Relaxed structures: P21/m HfS3(001) on C2/c LuNbO4(010)

4 cells of HfS3(001) on 3 of LuNbO4(010), with [010] along [102]; the film is strained by +4.5% and +1.4% in the plane and −1.6% along its normal. The learned potential PET-MAD placed the film on the substrate, for up to three pairs of terminations. DFT then relaxed up to 6 Å on each side of the interface, with the rest of the substrate held and the rest of the film rigid, and the same atoms of each slab alone.

The interface (24 Hf, 24 Lu, 24 Nb, 96 O and 72 S atoms), relaxed in r2SCAN+rVV10:
240
Lattice="5.365 5.1506 0 -9.6918 5.1506 0 0 0 60.48" pbc="T T F"
O -4.888 4.057 7.084
O 0.131 4.057 7.084
O -6.963 6.26 7.08
O -1.944 6.26 7.08
O 3.075 6.26 7.08
O -4.542 9.208 7.084
Lu -3.595 2.579 8.08
Lu 1.424 2.579 8.08
Nb -5.93 5.156 8.112
Nb -0.911 5.156 8.112
Nb 4.108 5.156 8.112
Lu -3.249 7.729 8.08
O -7.148 3.906 8.95
O -2.129 3.906 8.95
O 2.89 3.906 8.95
O -0.031 1.246 8.956
O -4.704 6.397 8.956
O 0.315 6.397 8.956
O -4.585 3.845 9.756
O 0.434 3.845 9.756
O -7.267 6.457 9.752
O -2.248 6.457 9.752
O 2.771 6.456 9.752
O -4.239 8.996 9.756
Nb -8.436 5.152 10.532
Nb -3.418 5.152 10.532
Nb 1.601 5.152 10.532
Lu -1.081 2.576 10.767
Lu -5.754 7.727 10.767
Lu -0.735 7.727 10.767
O 0.046 0.864 11.646
O -7.228 4.286 11.644
O -2.209 4.286 11.644
O 2.81 4.286 11.644
O -4.626 6.015 11.646
O 0.392 6.015 11.646
O -2.38 1.707 12.488
O -4.802 3.443 12.488
O 0.216 3.443 12.488
O -7.053 6.858 12.488
O -2.034 6.858 12.488
O -4.456 8.594 12.488
Lu -5.928 5.151 13.398
Lu -0.909 5.151 13.398
Lu 4.11 5.151 13.398
Nb -3.591 2.575 13.596
Nb 1.428 2.575 13.596
Nb -3.245 7.726 13.596
O 0.281 1.284 14.432
O -2.444 3.866 14.432
O 2.575 3.866 14.432
O -4.392 6.435 14.432
O 0.627 6.435 14.432
O -2.098 9.017 14.432
O -2.229 1.284 15.114
O -4.954 3.867 15.114
O 0.065 3.866 15.114
O -6.901 6.435 15.114
O -1.883 6.435 15.114
O -4.608 9.017 15.114
Nb -1.082 2.575 15.95
Nb -5.755 7.726 15.95
Nb -0.736 7.726 15.95
Lu -8.437 5.151 16.147
Lu -3.418 5.151 16.147
Lu 1.601 5.151 16.147
O 0.13 1.707 17.058
O -2.293 3.443 17.058
O 2.726 3.443 17.058
O -4.543 6.858 17.058
O 0.476 6.858 17.058
O -1.947 8.594 17.058
O -4.716 4.283 17.843
O 0.303 4.283 17.843
O -7.139 6.019 17.843
O -2.12 6.019 17.843
O 2.899 6.018 17.843
O -4.37 9.433 17.843
Lu -3.591 2.575 18.753
Lu 1.428 2.575 18.753
Lu -3.245 7.726 18.753
Nb -5.928 5.151 18.951
Nb -0.909 5.151 18.951
Nb 4.11 5.151 18.951
O -0.108 1.291 19.787
O -7.074 3.86 19.787
O -2.056 3.86 19.787
O 2.963 3.859 19.787
O -4.781 6.442 19.787
O 0.238 6.442 19.787
O -4.565 3.86 20.469
O 0.454 3.859 20.469
O -7.29 6.442 20.469
O -2.271 6.442 20.469
O 2.748 6.442 20.469
O -4.219 9.01 20.469
Nb -8.437 5.151 21.305
Nb -3.418 5.151 21.305
Nb 1.601 5.151 21.305
Lu -1.082 2.575 21.502
Lu -5.755 7.726 21.502
Lu -0.736 7.726 21.502
O 0.043 0.868 22.413
O -7.226 4.283 22.413
O -2.207 4.283 22.413
O 2.812 4.283 22.413
O -4.629 6.019 22.413
O 0.389 6.019 22.413
O -2.371 1.703 23.216
O -4.81 3.45 23.215
O 0.209 3.448 23.216
O -7.044 6.852 23.216
O -2.027 6.853 23.218
O -4.462 8.598 23.218
Lu -5.926 5.151 24.113
Lu -0.909 5.151 24.111
Lu 4.113 5.151 24.111
Nb -3.59 2.577 24.311
Nb 1.429 2.575 24.311
Nb -3.244 7.727 24.316
O 0.264 1.272 25.105
O -2.424 3.879 25.104
O 2.593 3.881 25.099
O -4.411 6.424 25.108
O 0.612 6.42 25.098
O -2.076 9.028 25.108
O -2.294 1.306 25.89
O -4.883 3.846 25.891
O 0.135 3.844 25.889
O -6.967 6.455 25.892
O -1.95 6.457 25.894
O -4.536 8.995 25.893
Nb -1.079 2.575 26.714
Lu 1.603 5.15 26.747
Nb -5.747 7.72 26.72
Nb -0.737 7.731 26.72
Lu -8.431 5.147 26.771
Lu -3.419 5.153 26.77
O -0.033 1.482 27.739
O -2.124 3.67 27.738
O 2.887 3.665 27.734
O -4.7 6.634 27.745
O 0.322 6.637 27.733
O -1.782 8.819 27.746
S -4.801 3.943 30.077
S -7.015 6.334 30.077
S -2.17 6.47 30.079
S -4.28 8.958 30.078
S -3.411 2.414 30.25
S -0.71 5.006 30.237
S 3.952 5.271 30.243
S 1.288 2.711 30.255
Hf -2.803 4.487 31.687
Hf -9.01 5.788 31.689
Hf -0.14 7.082 31.676
Hf -6.308 8.343 31.677
S -1.06 2.562 32.589
S 1.622 5.137 32.586
S -4.563 6.423 32.55
S -1.884 9.001 32.55
S -4.164 3.213 33.502
S -1.474 5.793 33.501
S -7.648 7.061 33.503
S -4.974 9.631 33.502
Hf 0.28 3.848 34.39
Hf -5.907 5.136 34.39
Hf 2.963 6.424 34.39
Hf -3.224 7.711 34.39
S -0.357 1.806 35.908
S -1.767 3.328 35.903
S 2.326 4.381 35.908
S -7.954 4.616 35.903
S -3.861 5.669 35.908
S 0.915 5.904 35.903
S -5.272 7.191 35.903
S -1.179 8.244 35.908
S 1.925 2.05 38.934
S -4.262 3.338 38.934
S 0.512 3.57 38.949
S 4.608 4.626 38.934
S -5.675 4.858 38.949
S -1.579 5.913 38.934
S 3.195 6.146 38.949
S -2.992 7.433 38.949
Hf -0.12 1.519 40.458
Hf 2.562 4.094 40.458
Hf -3.625 5.382 40.458
Hf -0.942 7.957 40.458
S -1.87 3.452 41.347
S -8.057 4.74 41.347
S 0.813 6.028 41.347
S -5.374 7.315 41.347
S 1.221 2.807 42.276
S -4.966 4.094 42.276
S 3.904 5.382 42.276
S -2.283 6.67 42.276
Hf -3.213 2.167 43.167
Hf -0.53 4.742 43.167
Hf -6.717 6.029 43.167
Hf -4.035 8.605 43.167
S -1.167 2.699 44.685
S -7.354 3.987 44.685
S -2.578 4.222 44.68
S 1.515 5.275 44.685
S -8.765 5.51 44.68
S -4.672 6.562 44.685
S 0.105 6.797 44.68
S -6.082 8.085 44.68
S -2.981 1.888 47.726
S 1.115 2.944 47.711
S -5.072 4.231 47.711
S -0.298 4.464 47.726
S 3.797 5.519 47.711
S -6.485 5.751 47.726
S -2.39 6.807 47.711
S -3.803 8.327 47.726
Hf -0.931 2.412 49.235
Hf 1.752 4.988 49.235
Hf -4.435 6.275 49.235
Hf -1.753 8.851 49.235
S -2.683 4.341 50.118
S -8.87 5.629 50.118
S -0.001 6.917 50.118
S -6.188 8.204 50.118
S 0.41 3.699 51.044
S -5.777 4.987 51.044
S 3.092 6.274 51.044
S -3.095 7.562 51.044
Hf -4.027 3.059 51.93
Hf -1.344 5.635 51.93
Hf -7.531 6.922 51.93
Hf -4.849 9.497 51.93
S 0.105 1.241 53.441
S 2.787 3.816 53.441
S -3.4 5.104 53.441
S -0.718 7.679 53.441
S -1.975 3.596 53.451
S -8.162 4.884 53.451
S 0.707 6.172 53.451
S -5.48 7.459 53.451

The strained slab of P21/m HfS3(001) alone (24 Hf and 72 S atoms), relaxed in r2SCAN+rVV10:
96
Lattice="5.365 5.1506 0 -9.6918 5.1506 0 0 0 38.4" pbc="T T F"
S -3.427 2.452 7.549
S -0.745 5.027 7.549
S -6.933 6.314 7.548
S -4.25 8.89 7.548
S 1.322 2.667 7.551
S -4.864 3.955 7.553
S 4.005 5.242 7.551
S -2.182 6.53 7.553
Hf -2.803 4.49 9.072
Hf -8.991 5.777 9.071
Hf -0.121 7.065 9.072
Hf -6.309 8.352 9.071
S -1.051 2.557 9.96
S 1.632 5.133 9.96
S -4.556 6.421 9.96
S -1.873 8.996 9.96
S -4.144 3.202 10.892
S -1.462 5.777 10.892
S -7.65 7.064 10.891
S -4.967 9.639 10.891
Hf 0.29 3.844 11.78
Hf -5.897 5.132 11.78
Hf 2.972 6.42 11.78
Hf -3.215 7.707 11.78
S -0.347 1.802 13.298
S -1.758 3.324 13.293
S 2.335 4.377 13.298
S -7.945 4.612 13.293
S -3.852 5.665 13.298
S 0.925 5.899 13.293
S -5.262 7.187 13.293
S -1.17 8.24 13.298
S 1.935 2.046 16.325
S -4.252 3.334 16.325
S 0.522 3.566 16.339
S 4.617 4.621 16.325
S -5.665 4.854 16.339
S -1.57 5.909 16.325
S 3.204 6.141 16.339
S -2.983 7.429 16.339
Hf -0.111 1.515 17.848
Hf 2.572 4.09 17.848
Hf -3.615 5.378 17.848
Hf -0.933 7.953 17.848
S -1.86 3.448 18.738
S -8.047 4.736 18.738
S 0.822 6.023 18.738
S -5.365 7.311 18.738
S 1.231 2.802 19.666
S -4.956 4.09 19.666
S 3.913 5.378 19.666
S -2.274 6.665 19.666
Hf -3.203 2.162 20.557
Hf -0.521 4.738 20.557
Hf -6.708 6.025 20.557
Hf -4.025 8.601 20.557
S -1.158 2.695 22.075
S -7.345 3.983 22.075
S -2.568 4.218 22.07
S 1.525 5.27 22.075
S -8.755 5.505 22.07
S -4.662 6.558 22.075
S 0.114 6.793 22.07
S -6.073 8.081 22.07
S -2.971 1.884 25.116
S 1.124 2.939 25.101
S -5.063 4.227 25.101
S -0.289 4.459 25.116
S 3.807 5.515 25.101
S -6.476 5.747 25.116
S -2.38 6.802 25.101
S -3.793 8.322 25.116
Hf -0.921 2.408 26.625
Hf 1.761 4.983 26.625
Hf -4.426 6.271 26.625
Hf -1.743 8.846 26.625
S -2.674 4.337 27.508
S -8.861 5.625 27.508
S 0.009 6.912 27.508
S -6.178 8.2 27.508
S 0.419 3.695 28.435
S -5.768 4.982 28.435
S 3.102 6.27 28.435
S -3.085 7.558 28.435
Hf -4.017 3.055 29.321
Hf -1.335 5.63 29.321
Hf -7.522 6.918 29.321
Hf -4.839 9.493 29.321
S 0.114 1.237 30.831
S -1.965 3.592 30.841
S 2.797 3.812 30.831
S -8.153 4.88 30.841
S -3.39 5.1 30.831
S 0.717 6.168 30.841
S -5.47 7.455 30.841
S -0.708 7.675 30.831
